Relaxed structures from a DFT study of interstitial H next to interstitial H in MgO (Fm-3m)

They can include metastable forms and reference structures, such as a clean host or a free molecule. Learned potentials proposed many of the starting structures, and made any amorphous part.

A periodic cell (H2Mg80O80), relaxed in r2SCAN:
162
Lattice="4.2038 8.4076 -8.4076 8.4076 8.4076 4.2038 8.4076 -8.4076 4.2038" pbc="T T T"
O 6.312 6.249 -6.362
Mg 6.34 8.375 -6.369
Mg 4.217 6.294 -6.317
O 6.544 8.171 -4.442
O 8.408 2.096 -4.211
Mg 10.514 2.098 -4.208
Mg 4.204 4.199 -4.207
O 6.308 4.19 -4.209
Mg 8.425 4.188 -4.212
O 10.525 4.187 -4.208
Mg 6.338 6.243 -4.237
O 8.463 6.25 -4.21
O 4.203 6.309 -4.208
Mg 10.524 6.287 -4.209
Mg 8.471 8.375 -4.236
O 10.521 8.404 -4.206
Mg 12.608 8.404 -4.201
O 8.405 10.51 -4.207
Mg 10.513 10.509 -4.206
O 10.514 12.609 -4.206
O 8.409 -0.003 -2.112
Mg 10.498 -0.001 -2.121
O 12.612 -0.004 -2.1
O 2.11 2.099 -2.101
Mg 4.208 2.1 -2.105
O 6.307 2.1 -2.108
Mg 8.406 2.1 -2.11
O 10.497 2.098 -2.118
Mg 12.606 2.107 -2.108
O 14.719 2.102 -2.098
O 4.208 4.203 -2.106
Mg 6.308 4.2 -2.104
O 8.406 4.198 -2.105
Mg 10.51 4.202 -2.108
O 12.614 4.215 -2.115
Mg 14.715 4.216 -2.117
O 6.308 6.309 -2.101
Mg 8.416 6.295 -2.114
O 10.513 6.306 -2.102
Mg 12.611 6.306 -2.106
O 14.714 6.306 -2.102
O 8.403 8.404 -2.1
Mg 10.511 8.404 -2.1
O 12.607 8.406 -2.098
Mg 14.707 8.405 -2.1
O 16.814 8.404 -2.1
Mg 8.414 10.515 -2.095
O 10.509 10.505 -2.104
Mg 12.61 10.506 -2.103
O 14.712 10.504 -2.104
Mg 10.514 12.61 -2.104
O 12.61 12.603 -2.105
Mg 14.718 12.595 -2.121
Mg 6.339 8.374 -1.984
O 12.532 2.179 -0.054
Mg 6.313 -2.103 -0.001
O 8.412 -2.105 -0.005
Mg 10.497 -2.12 -0.002
O 2.109 -0.006 -0.013
Mg 4.225 -0.007 -0.016
O 6.323 -0.002 -0.018
Mg 8.407 -0.002 -0.008
O 10.487 -0.005 -0.007
Mg 12.494 -0.034 -0.035
Mg 2.109 2.1 -0.003
O 4.209 2.102 -0.008
Mg 6.311 2.1 -0.006
O 8.406 2.102 -0.005
Mg 10.49 2.12 -0.011
Mg 14.748 2.217 -0.034
Mg 4.206 4.199 0
O 6.307 4.2 -0.002
Mg 8.405 4.207 -0.004
O 10.49 4.221 -0.005
Mg 12.592 4.221 -0.009
O 14.719 4.225 -0.004
Mg 16.833 4.216 -0.001
Mg 6.305 6.289 0.014
O 8.403 6.308 -0.002
Mg 10.506 6.307 -0.003
O 12.611 6.307 -0.002
Mg 14.715 6.309 -0.002
O 16.82 6.307 -0.004
Mg 18.923 6.303 -0.003
Mg 8.423 8.407 0.015
O 10.512 8.405 0.001
Mg 12.612 8.405 -0.001
O 14.714 8.406 -0.003
Mg 16.815 8.406 -0.006
O 18.92 8.404 -0.005
Mg 10.514 10.508 0.002
O 12.612 10.507 -0.002
Mg 14.714 10.506 -0.005
O 10.514 12.607 -0.002
H 14.179 0.531 0.534
H 13.725 0.983 0.987
O 4.261 -0.006 2.045
Mg 6.312 -4.206 2.102
O 8.414 -4.212 2.102
Mg 10.511 -4.209 2.102
Mg 4.215 -2.113 2.092
O 6.321 -2.108 2.096
Mg 8.409 -2.11 2.099
O 10.497 -2.118 2.1
Mg 12.604 -2.108 2.108
Mg 6.321 -0.006 2.084
O 8.408 -0.003 2.099
Mg 10.49 -0.01 2.119
Mg 4.216 2.089 2.092
O 6.313 2.102 2.099
Mg 8.407 2.101 2.099
O 10.502 2.1 2.099
Mg 12.591 2.119 2.119
O 4.207 4.198 2.103
Mg 6.308 4.198 2.101
O 8.406 4.203 2.098
Mg 10.505 4.202 2.096
O 12.611 4.206 2.099
Mg 14.723 4.22 2.12
O 16.832 4.216 2.1
O 6.308 6.301 2.104
Mg 8.409 6.302 2.101
O 10.511 6.304 2.097
Mg 12.615 6.303 2.098
O 14.719 6.306 2.097
Mg 16.821 6.306 2.098
O 18.924 6.306 2.098
O 8.413 8.404 2.105
Mg 10.516 8.404 2.102
O 12.617 8.405 2.096
Mg 14.719 8.405 2.095
O 12.53 -0.055 2.181
O 14.768 2.179 2.18
O 8.416 -6.314 4.204
Mg 8.412 -4.209 4.201
O 10.513 -4.209 4.202
O 8.41 -2.106 4.201
Mg 10.508 -2.105 4.203
O 12.612 -2.118 4.218
O 10.489 -0.004 4.222
Mg 12.59 -0.009 4.222
O 14.716 -0.005 4.227
O 8.404 2.099 4.202
Mg 10.504 2.096 4.203
O 12.61 2.099 4.207
Mg 14.722 2.119 4.222
O 16.831 2.098 4.218
Mg 8.409 4.199 4.199
O 10.51 4.187 4.187
Mg 12.616 4.202 4.203
O 14.72 4.218 4.219
Mg 16.82 4.2 4.205
O 8.408 6.302 4.196
Mg 10.516 6.286 4.188
O 12.621 6.298 4.189
Mg 8.411 8.403 4.2
Mg 12.613 -2.107 6.307
Mg 14.716 -0.003 6.31
Mg 12.613 2.098 6.303
O 14.719 2.097 6.307
Mg 16.823 2.099 6.309
O 12.619 4.189 6.298

A periodic cell (H2Mg80O80, charge -2), relaxed in r2SCAN:
162
Lattice="4.2038 8.4076 -8.4076 8.4076 8.4076 4.2038 8.4076 -8.4076 4.2038" pbc="T T T"
Mg 4.205 6.296 -6.296
O 6.309 6.336 -6.336
Mg 6.305 8.403 -6.309
O 8.408 8.411 -6.304
O 6.455 4.358 -4.357
Mg 12.609 0 -4.203
O 8.404 2.108 -4.198
Mg 10.497 2.103 -4.198
O 12.568 2.097 -4.165
Mg 4.203 4.163 -4.165
Mg 8.414 4.218 -4.214
O 10.508 4.202 -4.204
O 4.206 6.321 -4.203
Mg 6.319 6.322 -4.215
O 8.445 6.344 -4.209
Mg 10.513 6.306 -4.208
O 6.307 8.419 -4.207
Mg 8.417 8.411 -4.204
O 10.512 8.408 -4.217
O 8.4 10.508 -4.216
Mg 10.503 10.506 -4.212
O 10.509 12.614 -4.214
Mg 12.614 12.617 -4.201
H 3.183 3.153 -3.152
H 5.223 3.154 -3.154
O 12.609 8.316 -2.193
O 10.485 10.509 -2.15
Mg 12.612 10.477 -2.177
Mg 6.314 -0.016 -2.089
O 8.439 -0.031 -2.098
Mg 10.509 -0.002 -2.106
O 12.607 0.005 -2.096
Mg 4.204 2.143 -2.141
Mg 8.408 2.092 -2.086
O 10.501 2.102 -2.088
Mg 12.599 2.1 -2.099
O 14.705 2.098 -2.092
Mg 6.224 4.187 -2.118
O 8.402 4.204 -2.097
Mg 10.496 4.201 -2.103
O 12.596 4.198 -2.094
Mg 14.7 4.203 -2.099
O 16.811 4.205 -2.079
Mg 8.398 6.302 -2.106
O 10.502 6.291 -2.105
Mg 12.609 6.284 -2.128
O 14.71 6.297 -2.095
Mg 16.811 6.331 -2.082
O 6.332 6.351 -2.1
Mg 6.321 8.416 -2.098
O 8.413 8.416 -2.105
Mg 10.52 8.41 -2.1
Mg 14.7 8.414 -2.096
O 16.817 8.431 -2.081
Mg 8.422 10.516 -2.098
O 14.741 10.513 -2.145
Mg 16.809 10.522 -2.089
Mg 10.503 12.623 -2.123
O 12.615 12.611 -2.119
Mg 14.727 12.624 -2.117
O 1.952 1.948 -1.949
O 6.448 1.949 -1.942
O 4.205 4.502 -1.801
O 12.609 10.212 -0.301
Mg 6.305 -2.099 0.004
O 8.375 -2.071 -0.004
Mg 10.501 -2.086 -0.013
O 2.098 -0.03 0.031
Mg 4.201 0.01 -0.01
O 6.298 -0.031 0.04
Mg 8.399 0.003 0
O 10.514 0.009 0.002
Mg 12.612 -0.003 -0.002
Mg 2.087 2.089 0.015
O 4.199 2.103 0.017
Mg 6.312 2.09 0.021
O 8.442 2.099 0.044
Mg 10.507 2.101 0.008
O 12.609 2.104 0.003
Mg 14.714 2.1 -0.002
O 6.329 4.204 0.048
Mg 8.392 4.198 -0.004
O 10.507 4.202 0.006
Mg 12.604 4.202 -0.002
O 14.701 4.199 -0.007
Mg 16.81 4.204 -0.005
Mg 6.294 6.304 -0.002
O 8.401 6.298 0.003
Mg 10.493 6.298 -0.004
O 12.606 6.28 -0.004
Mg 14.718 6.302 -0.002
O 16.816 6.302 -0.003
Mg 18.917 6.316 -0.001
Mg 12.608 8.334 -0.033
Mg 8.416 8.412 0.004
O 10.482 8.362 -0.002
O 14.735 8.367 0.001
Mg 16.802 8.422 0.012
O 18.912 8.415 -0.002
Mg 10.591 10.526 0.016
Mg 14.631 10.528 0.017
Mg 4.203 4.236 0.075
Mg 6.317 -4.204 2.096
O 8.41 -4.21 2.096
Mg 10.591 -4.222 2.085
Mg 4.205 -2.102 2.101
O 6.31 -2.109 2.104
Mg 8.419 -2.116 2.09
O 10.487 -2.061 2.101
Mg 12.614 -2.028 2.135
Mg 6.305 -0.01 2.103
O 8.406 0.004 2.105
Mg 10.504 0.004 2.103
O 12.616 0.026 2.105
Mg 4.2 2.096 2.099
O 6.305 2.1 2.112
Mg 8.412 2.102 2.106
O 10.521 2.107 2.109
Mg 12.618 2.104 2.104
O 14.715 2.104 2.096
Mg 6.311 4.207 2.11
O 8.415 4.205 2.114
Mg 10.508 4.206 2.104
O 12.613 4.202 2.099
Mg 14.715 4.205 2.093
O 16.78 4.207 2.058
O 6.302 6.305 2.115
Mg 8.397 6.303 2.102
O 10.507 6.295 2.105
Mg 12.61 6.309 2.104
O 14.708 6.297 2.099
Mg 16.823 6.303 2.102
O 18.924 6.337 2.062
O 8.369 8.37 2.107
Mg 10.496 8.392 2.113
O 12.608 8.392 2.101
O 18.774 4.357 4.044
Mg 8.413 -4.216 4.19
O 10.481 -4.207 4.247
O 8.405 -2.125 4.183
Mg 10.522 -2.108 4.198
Mg 8.411 -0.025 4.184
O 10.512 0.009 4.196
Mg 12.613 0.022 4.229
O 14.72 0.015 4.207
O 8.411 2.101 4.181
Mg 10.522 2.103 4.201
O 12.626 2.108 4.196
Mg 14.726 2.105 4.205
O 16.82 2.101 4.199
O 10.517 4.208 4.194
Mg 12.623 4.206 4.201
O 14.721 4.204 4.19
Mg 16.814 4.214 4.188
O 8.406 6.303 4.202
Mg 10.51 6.31 4.207
O 12.615 6.301 4.197
O 12.613 -2.01 4.295
Mg 14.709 0 6.309
O 14.714 2.104 6.306
Mg 16.808 2.088 6.316
O 12.654 4.209 6.267

A periodic cell (H2Mg80O80), relaxed in HSEsol:
162
Lattice="4.1752 8.3503 -8.3503 8.3503 8.3503 4.1752 8.3503 -8.3503 4.1752" pbc="T T T"
Mg 6.298 8.316 -6.371
O 6.267 6.19 -6.335
Mg 4.19 6.259 -6.267
O 8.348 12.521 -6.256
O 6.589 8.022 -4.502
O 8.35 2.081 -4.178
Mg 10.443 2.084 -4.175
O 2.091 4.175 -4.175
Mg 4.169 4.17 -4.177
O 6.263 4.15 -4.179
Mg 8.373 4.154 -4.181
O 10.457 4.156 -4.174
Mg 6.295 6.154 -4.21
O 8.42 6.191 -4.18
Mg 10.458 6.239 -4.178
O 4.18 6.279 -4.174
Mg 8.457 8.317 -4.208
O 10.459 8.349 -4.175
Mg 12.522 8.35 -4.168
O 8.334 10.432 -4.172
Mg 10.441 10.444 -4.174
O 12.52 10.439 -4.174
O 10.437 12.525 -4.174
H 5.97 8.642 -3.883
O 8.351 0.001 -2.095
Mg 10.427 0.002 -2.101
O 12.533 0.001 -2.071
O 2.092 2.088 -2.085
Mg 4.176 2.089 -2.089
O 6.261 2.088 -2.09
Mg 8.345 2.088 -2.092
O 10.423 2.086 -2.098
Mg 12.519 2.095 -2.084
O 14.613 2.082 -2.07
O 4.177 4.179 -2.09
Mg 6.261 4.171 -2.084
O 8.343 4.172 -2.087
Mg 10.435 4.177 -2.09
O 12.527 4.189 -2.096
Mg 14.611 4.188 -2.096
O 6.258 6.28 -2.093
Mg 8.35 6.26 -2.102
O 10.439 6.268 -2.085
Mg 12.523 6.267 -2.087
O 14.612 6.265 -2.084
Mg 16.699 6.26 -2.082
O 16.696 8.349 -2.08
O 8.331 8.353 -2.092
Mg 10.439 8.351 -2.08
O 12.518 8.352 -2.08
Mg 14.603 8.351 -2.081
Mg 8.347 10.446 -2.078
O 10.432 10.436 -2.088
Mg 12.522 10.436 -2.088
O 14.609 10.433 -2.088
Mg 10.44 12.528 -2.087
O 12.521 12.519 -2.087
Mg 14.617 12.503 -2.114
Mg 6.268 -2.086 0.002
O 8.354 -2.088 -0.002
Mg 10.426 -2.1 0.001
O 2.093 -0.004 -0.024
Mg 4.201 -0.005 -0.021
O 6.282 0.002 -0.02
Mg 8.347 0.001 -0.006
O 10.405 0.001 -0.001
Mg 12.385 0.001 0
Mg 2.092 2.091 -0.003
O 4.176 2.091 -0.005
Mg 6.263 2.089 -0.002
O 8.342 2.093 -0.002
Mg 10.408 2.116 -0.005
O 12.434 2.178 -0.041
Mg 14.612 2.229 0.002
Mg 4.174 4.173 0.004
O 6.259 4.177 0
Mg 8.342 4.184 -0.002
O 10.41 4.2 -0.004
Mg 12.496 4.203 -0.003
O 14.613 4.21 0.002
Mg 16.713 4.189 0.004
Mg 6.257 6.253 0.015
O 8.339 6.272 -0.002
Mg 10.427 6.268 -0.002
O 12.52 6.271 0
Mg 14.612 6.272 0.001
O 16.704 6.267 0.001
Mg 18.792 6.262 0.002
O 18.792 8.349 0
Mg 8.358 8.354 0.015
O 10.434 8.352 0.002
Mg 12.522 8.352 0.002
O 14.611 8.351 0
Mg 16.7 8.351 -0.002
Mg 10.437 10.439 0.003
O 12.522 10.437 0
Mg 14.611 10.433 -0.002
H 13.763 0.849 0.85
O 4.247 -0.004 2.016
Mg 6.268 -4.174 2.092
O 8.356 -4.181 2.091
Mg 10.438 -4.177 2.09
Mg 4.185 -2.098 2.078
O 6.279 -2.092 2.085
Mg 8.351 -2.094 2.087
O 10.425 -2.1 2.089
Mg 12.516 -2.085 2.096
Mg 6.283 -0.003 2.065
O 8.348 0 2.088
Mg 10.409 -0.004 2.114
Mg 4.179 2.073 2.086
O 6.266 2.092 2.089
Mg 8.347 2.092 2.089
O 10.426 2.087 2.085
Mg 12.53 2.081 2.081
Mg 6.261 4.173 2.09
O 8.344 4.178 2.086
Mg 10.435 4.17 2.082
O 12.523 4.181 2.086
Mg 14.617 4.203 2.115
O 16.714 4.19 2.088
O 6.26 6.26 2.093
Mg 8.348 6.262 2.088
O 10.435 6.263 2.082
Mg 12.526 6.262 2.085
O 14.617 6.269 2.087
Mg 16.705 6.267 2.088
O 18.795 6.267 2.089
O 8.352 8.349 2.092
Mg 10.441 8.35 2.086
O 12.529 8.351 2.082
Mg 14.618 8.351 2.082
O 12.433 -0.042 2.179
Mg 14.61 0.001 2.229
O 14.654 2.178 2.178
O 8.359 -6.271 4.181
Mg 8.355 -4.18 4.177
O 10.44 -4.179 4.178
O 8.353 -2.091 4.176
Mg 10.434 -2.089 4.178
O 12.523 -2.099 4.192
O 10.411 -0.002 4.199
Mg 12.495 -0.003 4.204
O 14.609 0.001 4.211
Mg 10.435 2.083 4.17
O 12.522 2.086 4.182
Mg 14.616 2.115 4.204
O 16.712 2.087 4.191
Mg 8.35 4.173 4.173
O 10.435 4.156 4.155
Mg 12.527 4.171 4.171
O 14.619 4.195 4.197
Mg 16.703 4.175 4.179
Mg 10.443 6.236 4.153
O 8.348 6.263 4.17
O 12.534 6.256 4.159
Mg 8.349 8.347 4.172
Mg 14.612 -0.001 6.272
Mg 12.525 2.085 6.263
O 14.617 2.085 6.271
Mg 16.706 2.087 6.269
O 12.533 4.159 6.256

A periodic cell (H2Mg80O80, charge -2), relaxed in HSEsol:
162
Lattice="4.1752 8.3503 -8.3503 8.3503 8.3503 4.1752 8.3503 -8.3503 4.1752" pbc="T T T"
Mg 4.177 6.254 -6.254
O 6.266 6.293 -6.293
Mg 6.262 8.346 -6.266
O 8.351 8.353 -6.26
O 6.41 4.328 -4.327
Mg 12.523 0 -4.175
O 8.346 2.094 -4.17
Mg 10.425 2.088 -4.169
Mg 8.357 4.189 -4.185
O 10.437 4.174 -4.176
O 4.178 6.28 -4.175
Mg 6.276 6.28 -4.185
O 8.388 6.3 -4.18
Mg 10.442 6.263 -4.179
O 6.264 8.362 -4.178
Mg 8.36 8.354 -4.175
O 10.441 8.351 -4.188
O 8.342 10.437 -4.187
Mg 10.431 10.435 -4.183
O 10.438 12.528 -4.186
Mg 12.528 12.531 -4.173
O 12.483 2.082 -4.137
Mg 4.174 4.139 -4.141
H 3.165 3.131 -3.131
H 5.184 3.132 -3.133
O 12.524 8.259 -2.178
Mg 12.526 10.406 -2.164
Mg 6.271 -0.017 -2.075
O 8.382 -0.03 -2.083
Mg 10.438 -0.002 -2.092
O 12.521 0.005 -2.082
Mg 4.175 2.124 -2.122
Mg 8.351 2.078 -2.072
O 10.43 2.088 -2.074
Mg 12.513 2.086 -2.085
O 14.604 2.084 -2.078
Mg 6.182 4.16 -2.102
O 8.345 4.176 -2.082
Mg 10.424 4.172 -2.089
O 12.511 4.169 -2.08
Mg 14.6 4.174 -2.084
O 16.696 4.177 -2.064
O 10.431 6.248 -2.091
Mg 12.523 6.24 -2.113
O 6.289 6.308 -2.085
Mg 8.341 6.259 -2.092
O 14.609 6.254 -2.08
Mg 16.696 6.288 -2.067
Mg 6.278 8.359 -2.084
O 8.356 8.359 -2.091
Mg 10.449 8.352 -2.086
Mg 14.599 8.356 -2.082
O 16.702 8.374 -2.067
Mg 8.365 10.444 -2.084
O 10.414 10.438 -2.136
O 14.64 10.441 -2.131
Mg 16.694 10.451 -2.074
Mg 10.431 12.537 -2.109
O 12.529 12.525 -2.106
Mg 14.627 12.538 -2.103
O 1.94 1.935 -1.936
O 6.403 1.936 -1.929
O 4.176 4.472 -1.789
O 12.524 10.141 -0.299
Mg 6.262 -2.086 0.005
O 8.318 -2.057 -0.004
Mg 10.429 -2.07 -0.013
O 2.083 -0.03 0.03
Mg 4.173 0.009 -0.009
O 6.254 -0.031 0.039
Mg 8.341 0.003 0
O 10.442 0.009 0.002
Mg 12.526 -0.002 -0.002
Mg 2.073 2.075 0.016
O 4.171 2.088 0.018
Mg 6.268 2.076 0.022
O 8.385 2.085 0.044
Mg 10.436 2.087 0.008
O 12.523 2.09 0.003
Mg 14.614 2.086 -0.002
O 6.286 4.176 0.048
Mg 8.335 4.169 -0.004
O 10.435 4.173 0.005
Mg 12.518 4.173 -0.002
O 14.601 4.17 -0.007
Mg 16.696 4.175 -0.004
O 12.52 6.236 -0.004
Mg 6.251 6.261 -0.002
O 8.344 6.255 0.003
Mg 10.422 6.254 -0.004
Mg 14.618 6.258 -0.001
O 16.702 6.259 -0.003
Mg 18.788 6.273 -0.002
O 10.411 8.305 -0.002
Mg 12.523 8.276 -0.033
O 14.635 8.309 0.001
Mg 8.359 8.354 0.004
Mg 16.688 8.364 0.012
O 18.783 8.358 -0.002
Mg 10.518 10.453 0.014
Mg 14.532 10.455 0.015
Mg 4.174 4.207 0.076
O 16.665 4.178 2.044
O 18.796 6.294 2.048
Mg 6.274 -4.176 2.082
O 8.353 -4.181 2.082
Mg 10.518 -4.192 2.073
Mg 4.176 -2.088 2.087
O 6.267 -2.095 2.09
Mg 8.362 -2.101 2.076
O 10.415 -2.046 2.086
Mg 12.528 -2.013 2.12
Mg 6.262 -0.01 2.089
O 8.349 0.004 2.09
Mg 10.432 0.005 2.089
O 12.53 0.027 2.091
Mg 4.172 2.082 2.085
O 6.262 2.086 2.098
Mg 8.354 2.088 2.092
O 10.45 2.093 2.094
Mg 12.532 2.09 2.09
O 14.615 2.09 2.082
Mg 6.268 4.179 2.096
O 8.357 4.177 2.099
Mg 10.436 4.177 2.089
O 12.527 4.173 2.084
Mg 14.614 4.176 2.079
O 6.259 6.262 2.101
Mg 8.34 6.26 2.087
O 10.435 6.251 2.09
Mg 12.524 6.265 2.09
O 14.608 6.254 2.085
Mg 16.709 6.26 2.088
O 8.312 8.313 2.092
Mg 10.424 8.334 2.098
O 12.522 8.334 2.087
O 18.647 4.327 4.017
Mg 8.356 -4.188 4.162
O 10.41 -4.178 4.218
O 8.348 -2.111 4.154
Mg 10.451 -2.093 4.17
Mg 8.354 -0.025 4.155
O 10.441 0.009 4.168
Mg 12.527 0.023 4.201
O 14.619 0.015 4.178
O 8.354 2.086 4.151
Mg 10.45 2.089 4.172
O 12.54 2.094 4.167
Mg 14.626 2.091 4.177
O 16.705 2.087 4.17
O 10.446 4.179 4.165
Mg 12.537 4.177 4.172
O 14.62 4.175 4.162
Mg 16.699 4.185 4.16
O 8.349 6.26 4.173
Mg 10.438 6.267 4.178
O 12.529 6.258 4.169
O 12.527 -1.996 4.266
O 12.567 4.181 6.224
Mg 14.608 0 6.266
O 14.613 2.089 6.263
Mg 16.693 2.074 6.272
